Relaxed point defects in In6WO12 (R-3)

Each is one defect in a periodic cell, named by the atoms that it adds and removes. Nearby atoms may have rearranged, and its site needn't be the most stable one. Unless it was free, the lattice is the bulk crystal's, which may come from another functional.

One interstitial N atom (In24NO48W4, charge +2, atomic moments summing to 0.8 μB), loosely relaxed in r2SCAN:
77
Lattice="-4.7587 -8.2424 0 4.7587 -8.2424 0 0 -5.4949 11.9346" pbc="T T T"
W 4.667 -8.255 0.061
In -2.278 -10.601 0.225
In 1.297 -9.219 0.205
In 0.876 -13.079 0.305
O 1.975 -11.154 0.514
O -1.152 -12.575 0.573
O -0.858 -9.173 0.562
O 0.88 -15.163 1.084
O -4.183 -9.687 1.149
O 3.088 -8.079 1.093
O 1.535 -5.592 1.914
O -0.735 -4.052 1.925
O -1.049 -6.804 1.975
O 1.102 -9.372 2.436
O 0.876 -12.792 2.474
O -2.035 -10.761 2.474
In -1.322 -12.695 2.722
In 2.22 -11.235 2.752
In -0.884 -8.884 2.845
W -0.005 -5.459 3.004
In 1.428 -14.727 3.124
In 2.5 -7.978 3.179
In -3.91 -10.236 3.255
O -0.886 -14.65 3.457
O 3.593 -9.863 3.579
O -2.778 -8.37 3.737
O 0.673 -6.943 4.03
O -1.64 -5.395 4.102
O 0.843 -4.197 4.115
O -0.965 -12.22 4.863
O 1.637 -11.225 4.897
O -0.508 -9.456 4.942
O 2.699 -8.036 5.408
O 0.883 -14.493 5.513
In -1.24 -14.264 5.51
O -3.947 -10.083 5.455
In 3.413 -9.949 5.798
In -2.361 -8.859 5.945
W 0.123 -11.037 5.958
In 0.755 -7.614 6.145
In 2.671 -13.441 6.181
In -3.473 -11.945 6.261
N 0.856 -15.497 6.456
O -1.246 -7.176 6.535
O 3.882 -11.858 6.597
O -2.875 -13.895 6.654
O -1.63 -10.79 6.942
O 0.981 -9.68 7.025
O 0.66 -12.359 7.116
O -0.12 -15.231 7.351
O -0.942 -17.767 7.914
O 1.734 -17.018 8.218
O 2.757 -13.592 8.399
O 0.738 -7.292 8.373
O -3.637 -12.03 8.505
In 3.861 -11.709 8.811
In -1.394 -7.312 8.809
In -2.73 -14.02 8.91
W 0.044 -16.659 9.085
In -2.062 -10.758 9.084
In 1.379 -9.163 9.13
In 0.889 -13.02 9.209
O -1.152 -12.741 9.457
O 1.988 -11.116 9.532
O -0.756 -9.227 9.55
O -1.652 -15.987 9.72
O 0.893 -15.162 9.918
O 0.314 -17.972 10.244
O 4.043 -12.311 10.907
O -0.967 -6.816 10.901
O -3.172 -13.943 10.997
O -2.043 -10.832 11.315
O 0.84 -12.778 11.402
O 1.19 -9.256 11.379
In -0.858 -8.952 11.738
In -1.378 -12.758 11.76
In 2.199 -11.218 11.752

One interstitial N atom (In24NO48W4, charge +4, atomic moments summing to 0.8 μB), loosely relaxed in r2SCAN:
77
Lattice="-4.7587 -8.2424 0 4.7587 -8.2424 0 0 -5.4949 11.9346" pbc="T T T"
In 0.905 -13.018 0.193
In -2.19 -10.692 0.181
In 1.385 -9.17 0.185
O -1.091 -12.628 0.57
O 1.972 -11.116 0.624
O -0.847 -9.15 0.589
O 1.01 -15.188 1.048
O 3.189 -8.011 1.026
O -4.081 -9.683 1.109
O 1.704 -5.72 1.855
O -0.688 -4.007 1.863
O -0.9 -6.769 2.038
O 0.961 -12.847 2.484
O -1.946 -10.817 2.454
O 1.152 -9.207 2.511
W 0.158 -5.353 2.658
In -1.211 -12.708 2.779
In 2.068 -11.153 2.824
In -0.871 -8.938 2.807
In 2.79 -8.058 3.1
In 1.281 -14.784 3.153
In -3.844 -10.292 3.191
O 3.648 -9.983 3.515
O -0.87 -14.622 3.55
O -2.753 -8.403 3.606
O 0.931 -4.255 3.96
O 0.388 -6.823 4.275
O -1.415 -5.526 4.256
O -1.008 -12.184 4.918
O 1.582 -11.29 4.978
O -0.587 -9.348 5.037
N -0.558 -6.194 4.994
O 2.812 -8.114 5.306
O 1.147 -14.746 5.402
O -3.894 -10.144 5.377
In -0.884 -14.443 5.785
In 3.396 -10.076 5.754
In -2.656 -8.534 5.798
W -0.146 -10.937 6.024
O -0.989 -6.839 6.055
In -3.483 -12.043 6.153
In 2.185 -13.146 6.273
In 1.063 -7.77 6.363
O -2.797 -13.971 6.484
O 3.87 -11.973 6.497
O -1.641 -10.672 7.065
O 1.098 -9.767 7.075
O 0.41 -12.399 7.156
O -0.721 -17.81 7.809
O 1.696 -16.439 7.812
O -0.738 -15.049 7.881
O 2.714 -13.564 8.338
O -3.594 -12.121 8.351
O 0.716 -7.31 8.404
In -2.57 -14.04 8.741
In 3.927 -11.717 8.719
W -0.009 -16.496 8.933
In -1.492 -7.222 8.943
In 0.838 -13.035 9.231
In -2.22 -10.756 9.206
In 1.265 -9.236 9.226
O 2.049 -11.149 9.483
O -0.895 -9.184 9.518
O -1.179 -12.653 9.553
O 0.755 -17.894 9.988
O -1.581 -16.394 9.97
O 0.989 -15.157 9.982
O 4.204 -12.282 10.835
O -3.152 -14.026 10.856
O -0.989 -6.805 10.953
O 0.871 -12.746 11.419
O -1.959 -10.82 11.442
O 1.144 -9.345 11.434
In 2.351 -11.287 11.634
In -1.338 -12.768 11.743
In -0.897 -8.891 11.684
W -4.682 -13.743 11.931

One interstitial N atom (In24NO48W4, charge +5), loosely relaxed in HSE06:
77
Lattice="-4.7587 -8.2424 0 4.7587 -8.2424 0 0 -5.4949 11.9346" pbc="T T T"
W -0.006 -0.069 0.029
In -2.235 -10.72 0.214
In 0.904 -13.16 0.344
In 1.325 -9.144 0.292
O -1.116 -12.62 0.52
O 1.985 -11.142 0.533
O -0.872 -9.211 0.499
O 3.086 -8.05 0.985
O 0.921 -15.25 1.098
O 0.503 -1.511 1.107
O -0.855 -6.875 1.968
O 1.61 -5.693 1.99
O -0.758 -4.115 1.971
O -2.081 -10.802 2.389
O 1.069 -9.3 2.442
O 0.854 -12.838 2.475
In -1.388 -12.731 2.706
In 2.093 -11.182 2.715
In -0.956 -8.955 2.733
In 2.461 -7.778 2.981
W -0.073 -5.487 3.001
In 1.274 -14.753 3.225
In -3.956 -10.276 3.216
O 3.516 -9.768 3.539
O -0.918 -14.609 3.615
O -2.826 -8.435 3.584
O 0.807 -4.131 4.063
O 0.876 -6.942 4.155
O -1.527 -5.57 4.157
O -1.054 -12.004 4.786
O 1.559 -11.346 4.849
O -0.634 -9.406 4.887
O 1.033 -14.853 5.45
In 3.283 -10.38 5.531
O -3.992 -10.081 5.494
In -0.782 -13.89 5.65
In -2.681 -8.497 5.758
O -1.506 -16.303 5.874
W -0.053 -10.805 5.911
In -3.503 -12.008 6.139
In 0.713 -7.44 6.133
In 2.441 -13.497 6.197
O -2.667 -13.885 6.57
O 3.855 -12.015 6.646
O -1.278 -7.202 6.598
O 1.19 -9.595 6.794
O 0.534 -12.5 6.94
N -1.049 -16.365 7.019
O -1.432 -10.696 7.108
O -0.928 -17.47 7.58
O -0.664 -15.347 7.619
O 1.489 -16.7 7.994
O 0.837 -7.312 8.319
O 2.623 -13.656 8.439
O -3.617 -12.027 8.378
In -2.743 -13.953 8.828
In -1.358 -7.306 8.77
In 3.89 -11.988 8.857
In 0.855 -12.787 9.112
In -2.109 -10.817 9.194
In 1.271 -9.189 9.159
W 0.227 -16.565 9.342
O -1.162 -12.761 9.449
O 2.094 -11.054 9.404
O -0.866 -9.206 9.504
O -1.553 -16.348 9.809
O 0.634 -18.09 10.131
O 0.986 -15.209 10.157
O -0.876 -6.81 10.826
O -3.149 -13.947 10.921
O 4.095 -12.301 10.912
O 0.848 -12.748 11.305
O -1.984 -10.865 11.384
O 1.147 -9.316 11.36
In -1.326 -12.787 11.756
In 2.231 -11.271 11.768
In -0.869 -8.939 11.766

One interstitial N atom (In24NO48W4, charge +4, atomic moments summing to 0.8 μB), loosely relaxed in HSE06:
77
Lattice="-4.7587 -8.2424 0 4.7587 -8.2424 0 0 -5.4949 11.9346" pbc="T T T"
W -4.686 -8.245 0.005
In 0.904 -13.001 0.198
In -2.194 -10.695 0.194
In 1.383 -9.176 0.178
O -1.092 -12.623 0.571
O 1.97 -11.115 0.632
O -0.848 -9.149 0.573
O 3.186 -8.094 1.036
O 0.943 -15.164 1.061
O -4.043 -9.658 1.113
O 1.69 -5.721 1.832
O -0.659 -4.015 1.84
O -0.878 -6.779 2.038
O -1.952 -10.821 2.449
O 0.959 -12.837 2.494
O 1.136 -9.207 2.524
W 0.161 -5.353 2.649
In -1.201 -12.705 2.776
In 2.04 -11.134 2.837
In -0.89 -8.935 2.783
In 2.803 -8.078 3.1
In 1.247 -14.783 3.155
In -3.84 -10.293 3.197
O -0.887 -14.623 3.546
O 3.652 -9.998 3.516
O -2.761 -8.394 3.603
O 0.939 -4.276 3.959
O 0.385 -6.85 4.276
O -1.389 -5.532 4.261
O -0.944 -12.206 4.906
O 1.612 -11.267 5.004
O -0.651 -9.427 4.999
N -0.546 -6.244 4.976
O 2.822 -8.108 5.312
O 1.147 -14.733 5.394
O -3.885 -10.148 5.376
In -0.874 -14.448 5.791
In 3.399 -10.072 5.755
In -2.685 -8.511 5.794
W -0.165 -10.934 6.019
O -0.97 -6.873 6.036
In -3.51 -12.042 6.171
In 2.19 -13.123 6.252
In 1.097 -7.73 6.396
O -2.773 -13.946 6.495
O 3.877 -11.962 6.514
O -1.627 -10.742 7.088
O 1.044 -9.717 7.059
O 0.454 -12.38 7.159
O -0.716 -17.791 7.804
O 1.716 -16.449 7.808
O -0.739 -15.054 7.89
O 2.722 -13.566 8.326
O -3.607 -12.118 8.368
O 0.736 -7.291 8.434
In 3.915 -11.735 8.728
In -2.569 -14.014 8.75
W -0.027 -16.497 8.943
In -1.513 -7.222 8.959
In 0.849 -13.031 9.213
In -2.23 -10.752 9.214
In 1.236 -9.234 9.217
O -1.169 -12.649 9.549
O 2.049 -11.127 9.471
O -0.906 -9.187 9.524
O 0.765 -17.889 9.983
O -1.557 -16.398 9.988
O 1.002 -15.153 9.961
O -3.163 -13.974 10.864
O 4.145 -12.302 10.853
O -0.957 -6.825 10.958
O 0.89 -12.752 11.4
O -1.974 -10.832 11.449
O 1.143 -9.325 11.42
In 2.339 -11.262 11.614
In -1.308 -12.763 11.723
In -0.906 -8.894 11.679

One interstitial N atom (In24NO48W4, charge +3), loosely relaxed in HSE06:
77
Lattice="-4.7587 -8.2424 0 4.7587 -8.2424 0 0 -5.4949 11.9346" pbc="T T T"
In -2.193 -10.75 0.217
In 1.36 -9.169 0.22
In 0.904 -13.125 0.312
O 1.972 -11.154 0.523
O -0.857 -9.196 0.486
O -1.098 -12.647 0.552
O 3.098 -8.07 0.979
O 0.87 -15.212 1.1
O -4.153 -9.723 1.06
O -0.845 -6.84 1.926
O -0.721 -4.082 1.944
O 1.65 -5.692 1.977
O -2.016 -10.816 2.394
O 1.099 -9.319 2.408
O 0.881 -12.819 2.488
In 2.137 -11.185 2.745
In -0.908 -8.937 2.723
In -1.366 -12.761 2.779
In 2.468 -7.798 2.969
W -0.042 -5.475 2.994
In 1.286 -14.744 3.216
In -3.903 -10.262 3.156
O 3.57 -9.769 3.497
O -2.77 -8.41 3.544
O -0.897 -14.684 3.643
O 0.872 -4.149 4.03
O 0.814 -6.97 4.103
O -1.523 -5.485 4.113
O -0.994 -12.195 4.844
O -0.639 -9.526 4.848
O 1.631 -11.181 4.932
O 1.119 -14.844 5.419
O -3.895 -10.07 5.385
In 3.465 -10.217 5.57
In -0.774 -14.115 5.764
In -2.643 -8.479 5.766
W -0.035 -10.868 5.932
O 2.921 -8.154 5.995
In -3.375 -11.956 6.134
In 2.499 -13.455 6.184
In 0.787 -7.409 6.158
O -2.722 -13.881 6.545
O -1.212 -7.172 6.535
O 3.921 -11.972 6.584
O 0.555 -12.567 6.947
O -1.604 -10.85 7.013
O 0.838 -9.697 7.06
N -1.694 -16.429 7.382
O -0.916 -17.548 7.659
O -0.866 -15.352 7.735
O 1.573 -16.635 7.945
O 2.689 -13.61 8.412
O -3.616 -12.045 8.401
O 0.755 -7.233 8.404
In -2.667 -13.962 8.773
In 3.898 -11.876 8.8
In -1.362 -7.285 8.757
In 0.881 -12.825 9.105
In -2.119 -10.785 9.144
W 0.17 -16.538 9.195
In 1.313 -9.138 9.169
O 2.077 -11.058 9.438
O -1.14 -12.714 9.457
O -0.868 -9.197 9.517
O 0.661 -18.037 10.037
O -1.548 -16.411 9.958
O 0.891 -15.129 10.018
O -3.169 -13.893 10.879
O 4.089 -12.3 10.879
O -0.95 -6.817 10.869
O 0.869 -12.76 11.311
O -2 -10.863 11.375
O 1.145 -9.337 11.387
In -1.298 -12.773 11.725
In -0.872 -8.943 11.742
In 2.241 -11.269 11.757
W 0.012 -5.533 11.92

One interstitial N atom (In24NO48W4, charge +2, atomic moments summing to 0.8 μB), loosely relaxed in HSE06:
77
Lattice="-4.7587 -8.2424 0 4.7587 -8.2424 0 0 -5.4949 11.9346" pbc="T T T"
W 4.665 -8.256 0.057
In 1.277 -9.217 0.217
In 0.876 -13.074 0.315
In -2.28 -10.619 0.269
O 1.978 -11.143 0.512
O -1.156 -12.585 0.589
O -0.876 -9.178 0.554
O 0.85 -15.145 1.081
O -4.147 -9.662 1.148
O 3.097 -8.111 1.096
O 1.512 -5.592 1.893
O -0.748 -4.065 1.921
O -1.043 -6.824 1.981
O 1.097 -9.366 2.434
O 0.886 -12.788 2.478
O -2.033 -10.773 2.491
In -1.295 -12.692 2.734
In 2.226 -11.231 2.741
In -0.888 -8.886 2.853
W 0.01 -5.461 2.994
In 1.445 -14.727 3.106
In 2.504 -7.988 3.18
In -3.904 -10.218 3.254
O -0.903 -14.643 3.458
O 3.597 -9.87 3.575
O -2.784 -8.37 3.729
O 0.685 -6.933 4.028
O -1.643 -5.414 4.086
O 0.826 -4.21 4.112
O -0.953 -12.224 4.882
O 1.624 -11.195 4.89
O -0.526 -9.455 4.941
O -3.94 -10.098 5.442
O 2.701 -8.045 5.406
O 0.898 -14.505 5.531
In -1.227 -14.271 5.513
In 3.444 -9.948 5.791
W 0.132 -11.033 5.956
In -2.357 -8.878 5.957
In 0.763 -7.624 6.146
In 2.713 -13.482 6.164
In -3.471 -11.947 6.268
N 0.856 -15.514 6.441
O -1.235 -7.193 6.542
O 3.871 -11.866 6.589
O -2.859 -13.894 6.656
O -1.646 -10.775 6.934
O 0.955 -9.661 7.027
O 0.635 -12.313 7.14
O -0.069 -15.237 7.334
O -0.894 -17.769 7.898
O 1.74 -17.008 8.254
O 2.736 -13.601 8.386
O 0.733 -7.283 8.376
O -3.647 -12.027 8.5
In 3.852 -11.732 8.802
In -1.388 -7.315 8.813
In -2.732 -14.016 8.917
W 0.039 -16.662 9.094
In -2.057 -10.758 9.072
In 1.361 -9.157 9.133
In 0.885 -13.018 9.22
O -1.152 -12.732 9.456
O 1.997 -11.104 9.528
O -0.757 -9.23 9.56
O -1.661 -15.983 9.668
O 0.862 -15.15 9.915
O 0.282 -17.94 10.274
O 4.012 -12.326 10.908
O -0.936 -6.824 10.902
O -3.184 -13.89 10.993
O -2.056 -10.834 11.312
O 0.843 -12.777 11.405
O 1.191 -9.247 11.382
In 2.197 -11.208 11.737
In -0.868 -8.968 11.732
In -1.379 -12.754 11.763

One interstitial N atom (In24NO48W4, charge +1, atomic moments summing to 1.6 μB), loosely relaxed in HSE06:
77
Lattice="-4.7587 -8.2424 0 4.7587 -8.2424 0 0 -5.4949 11.9346" pbc="T T T"
W 4.693 -8.281 0.018
In -2.253 -10.701 0.212
In 1.301 -9.249 0.222
In 0.935 -13.123 0.315
O -1.098 -12.662 0.533
O 1.99 -11.169 0.544
O -0.859 -9.212 0.563
O 0.912 -15.195 1.051
O -4.117 -9.725 1.067
O 3.149 -8.136 1.075
O 1.551 -5.6 1.876
O -0.709 -4.049 1.943
O -0.937 -6.841 1.972
O -2.004 -10.828 2.422
O 1.122 -9.366 2.432
O 0.893 -12.809 2.466
In -1.323 -12.74 2.707
In 2.233 -11.259 2.786
In -0.875 -8.95 2.808
W 0.015 -5.485 2.989
In 1.402 -14.727 3.154
In -3.893 -10.294 3.194
In 2.526 -8.008 3.189
O -0.895 -14.673 3.381
O 3.633 -9.875 3.539
O -2.784 -8.427 3.539
O 0.739 -6.921 4.047
O 0.929 -4.171 4.046
O -1.572 -5.362 4.058
O -0.859 -12.26 4.86
O 1.604 -11.05 4.868
O -0.677 -9.461 4.933
O 1.091 -14.799 5.336
O -3.909 -10.041 5.436
O 2.804 -8.048 5.42
In -0.97 -14.344 5.467
In 3.421 -10.004 5.774
In -2.584 -8.489 5.761
W 0.037 -10.941 5.954
In 2.529 -13.467 6.143
In -3.425 -11.944 6.169
In 0.852 -7.525 6.161
O -2.759 -13.881 6.526
O 3.885 -11.937 6.515
O -1.178 -7.128 6.523
O -1.576 -10.884 7.013
O 0.934 -9.559 7.003
O 0.84 -12.201 7.061
O -0.146 -14.386 7.551
O -0.856 -17.861 7.931
O 1.539 -16.653 7.933
N -0.95 -15.175 8.062
O 2.725 -13.612 8.409
O -3.647 -12.04 8.412
O 0.8 -7.287 8.421
In 3.836 -11.762 8.721
In -1.387 -7.31 8.737
In -2.769 -13.922 8.844
In -2.084 -10.809 9.144
In 1.316 -9.207 9.143
W 0.078 -16.774 9.174
In 0.89 -12.988 9.198
O -1.143 -12.703 9.507
O 1.99 -11.136 9.521
O -0.865 -9.203 9.502
O 0.831 -15.263 10.011
O 0.77 -18.128 10.131
O -1.563 -16.565 10.073
O 4.071 -12.364 10.843
O -3.135 -13.949 10.938
O -0.93 -6.841 10.866
O 0.886 -12.832 11.386
O -1.931 -10.865 11.41
O 1.125 -9.344 11.388
In 2.207 -11.246 11.729
In -1.348 -12.807 11.777
In -0.867 -8.959 11.755

One interstitial N atom (In24NO48W4, atomic moments summing to 0.8 μB), loosely relaxed in HSE06:
77
Lattice="-4.7587 -8.2424 0 4.7587 -8.2424 0 0 -5.4949 11.9346" pbc="T T T"
W 0.025 -16.433 -0.001
In 0.88 -12.997 0.206
In -2.208 -10.722 0.219
In 1.392 -9.191 0.207
O 2.015 -11.139 0.527
O -0.86 -9.174 0.533
O -1.122 -12.644 0.558
O 0.916 -15.126 1.05
O -4.055 -9.682 1.02
O 3.194 -8.085 1.073
O -0.922 -6.767 1.88
O 1.604 -5.651 1.905
O -0.638 -3.987 1.927
O 0.865 -12.75 2.426
O -2.001 -10.835 2.419
O 1.152 -9.327 2.409
In -0.859 -8.938 2.719
In -1.353 -12.764 2.792
In 2.233 -11.241 2.776
W 0.021 -5.494 2.97
In -3.919 -10.323 3.112
In 1.339 -14.65 3.162
In 2.56 -7.958 3.181
O -2.769 -8.363 3.416
O -0.86 -14.664 3.529
O 3.623 -9.863 3.525
O 0.654 -6.968 4.023
O -1.574 -5.325 4.031
O 0.967 -4.221 4.02
O -0.695 -9.558 4.818
O -0.91 -12.31 4.902
O 1.62 -11.084 4.898
O 1.158 -14.769 5.349
O -3.874 -10.073 5.298
O 2.782 -8.061 5.409
In -2.49 -8.492 5.532
In -0.851 -14.423 5.788
In 3.455 -9.986 5.784
W 0.02 -10.978 5.938
In -3.379 -11.929 6.14
In 0.878 -7.514 6.143
In 2.583 -13.455 6.163
O -2.779 -13.87 6.484
O 3.933 -11.909 6.515
O -1.152 -7.179 6.526
O 0.724 -12.4 7.008
O -1.597 -10.854 6.997
O 0.816 -9.618 6.983
N 1.038 -16.665 7.385
O -0.7 -14.906 7.936
O -1.237 -17.772 7.964
O 1.92 -16.781 8.37
O 2.792 -13.59 8.385
O -3.598 -12.024 8.405
O 0.947 -7.278 8.362
In -2.512 -13.95 8.725
In 3.895 -11.63 8.747
In -1.106 -7.19 8.808
W -0.074 -16.457 9.057
In 0.884 -13.053 9.124
In -2.097 -10.712 9.135
In 1.446 -9.242 9.075
O -1.093 -12.594 9.516
O 1.971 -11.202 9.516
O -0.714 -9.189 9.527
O 0.464 -17.983 10.014
O -1.665 -16.24 10.019
O 0.843 -15.144 10.037
O -3.171 -13.812 10.842
O 4.055 -12.31 10.848
O -0.937 -6.806 10.903
O -2.014 -10.8 11.348
O 0.877 -12.808 11.391
O 1.186 -9.355 11.389
In -1.313 -12.744 11.716
In 2.216 -11.261 11.724
In -0.816 -8.923 11.729

One interstitial N atom (In24NO48W4, charge -1), loosely relaxed in HSE06:
77
Lattice="-4.7587 -8.2424 0 4.7587 -8.2424 0 0 -5.4949 11.9346" pbc="T T T"
W -4.729 -8.198 0.006
In 0.876 -13.001 0.185
In -2.173 -10.71 0.173
In 1.38 -9.193 0.198
O 2.017 -11.137 0.506
O -0.85 -9.162 0.539
O -1.111 -12.641 0.575
O -4.032 -9.661 1.038
O 0.89 -15.12 1.065
O 3.179 -8.117 1.067
O -0.933 -6.763 1.871
O 1.598 -5.652 1.911
O -0.658 -3.996 1.918
O 0.88 -12.752 2.418
O -1.994 -10.825 2.413
O 1.137 -9.334 2.41
In -0.872 -8.926 2.736
In -1.346 -12.757 2.785
In 2.236 -11.237 2.762
W 0.013 -5.49 2.97
In -3.909 -10.314 3.116
In 1.333 -14.649 3.172
In 2.553 -7.962 3.174
O -2.776 -8.357 3.447
O -0.868 -14.665 3.512
O 3.626 -9.859 3.505
O 0.638 -6.982 4.004
O -1.572 -5.331 4.035
O 0.955 -4.219 4.012
O -0.736 -9.567 4.825
O -0.878 -12.319 4.878
O 1.619 -11.065 4.879
O 1.139 -14.761 5.349
O -3.904 -10.081 5.295
O 2.76 -8.058 5.387
In -2.554 -8.489 5.598
In -0.868 -14.417 5.788
In 3.434 -9.981 5.793
W 0.019 -10.97 5.926
In 0.858 -7.493 6.139
In 2.581 -13.467 6.187
In -3.41 -11.928 6.165
O -2.803 -13.864 6.449
O 3.92 -11.906 6.518
O -1.171 -7.169 6.502
O 0.746 -12.385 7.001
O -1.597 -10.896 6.973
O 0.802 -9.607 6.956
N 1.086 -16.672 7.486
O -1.293 -17.757 7.943
O -0.756 -14.909 7.896
O 0.897 -7.254 8.331
O 2.81 -13.584 8.397
O -3.592 -12.044 8.415
O -2.723 -8.652 8.504
In -2.499 -13.995 8.747
In 3.911 -11.604 8.762
In -1.139 -7.221 8.819
W 0 -16.457 9.005
In 0.9 -13.042 9.121
In -2.073 -10.702 9.11
In 1.513 -9.206 9.061
O -1.08 -12.594 9.509
O 1.981 -11.196 9.528
O -0.599 -9.243 9.553
O 0.373 -18.007 10.018
O -1.701 -16.159 9.969
O 0.89 -15.13 10.006
O -3.164 -13.781 10.865
O 4.042 -12.318 10.873
O -0.889 -6.829 10.908
O -2.025 -10.798 11.333
O 0.878 -12.801 11.401
O 1.21 -9.361 11.458
In -1.303 -12.734 11.702
In 2.218 -11.251 11.725
In -0.802 -8.943 11.711

One interstitial N atom (In24NO48W4, charge -2, atomic moments summing to 0.8 μB), loosely relaxed in HSE06:
77
Lattice="-4.7587 -8.2424 0 4.7587 -8.2424 0 0 -5.4949 11.9346" pbc="T T T"
W -0.007 -16.441 0.043
In 0.898 -13.038 0.214
In -2.254 -10.688 0.176
In 1.367 -9.14 0.171
O -1.092 -12.606 0.592
O 1.968 -11.079 0.6
O -0.884 -9.182 0.584
O 3.224 -7.796 1.076
O -3.662 -7.003 1.055
O 0.433 -1.457 1.092
O -0.874 -6.806 1.982
O 1.59 -5.524 1.974
O -0.74 -4.007 2.004
O -2.227 -10.849 2.318
O 1.204 -9.076 2.314
O 0.966 -12.865 2.393
In -1.256 -12.624 2.846
In 2.048 -11.135 2.847
In -0.863 -9 2.782
W -0.002 -5.449 3.042
In 1.389 -14.726 3.24
In -3.998 -10.282 3.243
In 2.576 -7.831 3.242
O -2.76 -8.441 3.542
O -0.807 -14.572 3.564
O 3.525 -9.826 3.586
O -0.05 -10.828 3.747
O 0.804 -6.805 4.109
O -1.583 -5.464 4.111
O 0.807 -4.088 4.118
O -1.206 -12.38 5.12
O 1.815 -11.394 5.124
N -0.537 -9.235 5.15
O 1.123 -14.847 5.463
O -3.926 -9.993 5.464
O 2.809 -8.046 5.472
W 0.004 -10.98 5.74
In -2.549 -8.477 5.848
In -0.872 -14.404 5.891
In 3.404 -10.011 5.879
In 2.501 -13.357 6.2
In -3.325 -11.93 6.204
In 0.843 -7.579 6.197
O -2.836 -13.927 6.625
O 3.992 -11.931 6.616
O -1.15 -7.038 6.608
O 0.578 -12.489 7.042
O -1.581 -10.745 7.028
O 1.041 -9.736 7.024
O -0.861 -17.806 7.962
O 1.595 -16.54 7.953
O -0.737 -15.038 7.971
O 2.745 -13.522 8.47
O -3.577 -12.05 8.48
O 0.845 -7.321 8.474
In -2.578 -13.996 8.796
In 3.914 -11.684 8.785
In -1.336 -7.216 8.786
W 0.006 -16.466 9.019
In 0.838 -12.958 9.141
In -2.14 -10.693 9.144
In 1.307 -9.245 9.142
O -1.154 -12.624 9.59
O 2.019 -11.128 9.584
O -0.869 -9.129 9.576
O 0.759 -17.859 10.072
O -1.6 -16.412 10.058
O 0.847 -15.092 10.052
O -0.554 -20.433 10.885
O 3.706 -14.941 10.911
O -3.161 -14.001 10.913
O 0.856 -12.735 11.422
O -1.961 -10.793 11.431
O 1.105 -9.326 11.427
In -1.367 -12.742 11.821
In 2.237 -11.241 11.828
In -0.877 -8.882 11.835

One interstitial N atom (In24NO48W4, charge -3), relaxed in HSE06:
77
Lattice="-4.7587 -8.2424 0 4.7587 -8.2424 0 0 -5.4949 11.9346" pbc="T T T"
W -0.004 -16.458 0.057
In 0.89 -13.056 0.156
In -2.26 -10.68 0.168
In 1.357 -9.13 0.182
O -1.09 -12.588 0.584
O 1.959 -11.069 0.586
O -0.88 -9.192 0.602
O -3.57 -7.141 1.041
O 3.25 -7.727 1.081
O 0.33 -1.499 1.09
O -0.866 -6.789 2
O 1.597 -5.505 1.994
O -0.745 -4.004 2.011
O 1.073 -12.998 2.269
O -2.287 -10.851 2.301
O 1.22 -9.019 2.313
In -1.224 -12.612 2.813
In 2.048 -11.187 2.824
In -0.834 -9.11 2.838
W -0.007 -5.454 3.058
In 1.424 -14.765 3.244
In -4.027 -10.285 3.268
In 2.594 -7.813 3.274
O 0.022 -11.002 3.532
O -2.75 -8.474 3.539
O -0.794 -14.533 3.587
O 3.497 -9.832 3.597
O 0.805 -6.79 4.133
O -1.586 -5.447 4.133
O 0.769 -4.075 4.137
O -1.293 -12.253 5.095
O 1.765 -11.351 5.13
N -0.554 -9.215 5.131
O 1.131 -14.878 5.447
O -3.948 -9.967 5.49
O 2.824 -8.001 5.483
W -0.043 -10.871 5.651
In -0.835 -14.301 5.911
In 3.345 -9.989 5.913
In -2.522 -8.478 5.863
In 2.47 -13.347 6.212
In -3.336 -11.903 6.209
In 0.837 -7.583 6.2
O -2.817 -13.9 6.628
O 3.962 -11.918 6.625
O -1.145 -6.988 6.629
O 0.516 -12.63 7.009
O 1.153 -9.747 7.023
O -1.591 -10.715 7.053
O -0.827 -17.821 7.984
O 1.603 -16.498 7.96
O -0.768 -15.069 7.975
O 2.748 -13.503 8.506
O -3.582 -12.054 8.489
O 0.848 -7.326 8.464
In -2.591 -13.991 8.793
In 3.915 -11.682 8.801
In -1.329 -7.201 8.79
W 0.008 -16.453 9.012
In 0.823 -12.956 9.126
In -2.129 -10.693 9.146
In 1.314 -9.248 9.138
O -1.166 -12.64 9.607
O 2.014 -11.134 9.601
O -0.859 -9.118 9.583
O 0.801 -17.853 10.055
O -1.592 -16.447 10.066
O 0.821 -15.08 10.064
O -0.494 -20.386 10.914
O 3.673 -14.91 10.9
O -3.174 -14.08 10.899
O 0.848 -12.726 11.431
O -1.947 -10.806 11.424
O 1.101 -9.327 11.429
In 2.235 -11.24 11.849
In -1.376 -12.755 11.858
In -0.878 -8.878 11.852
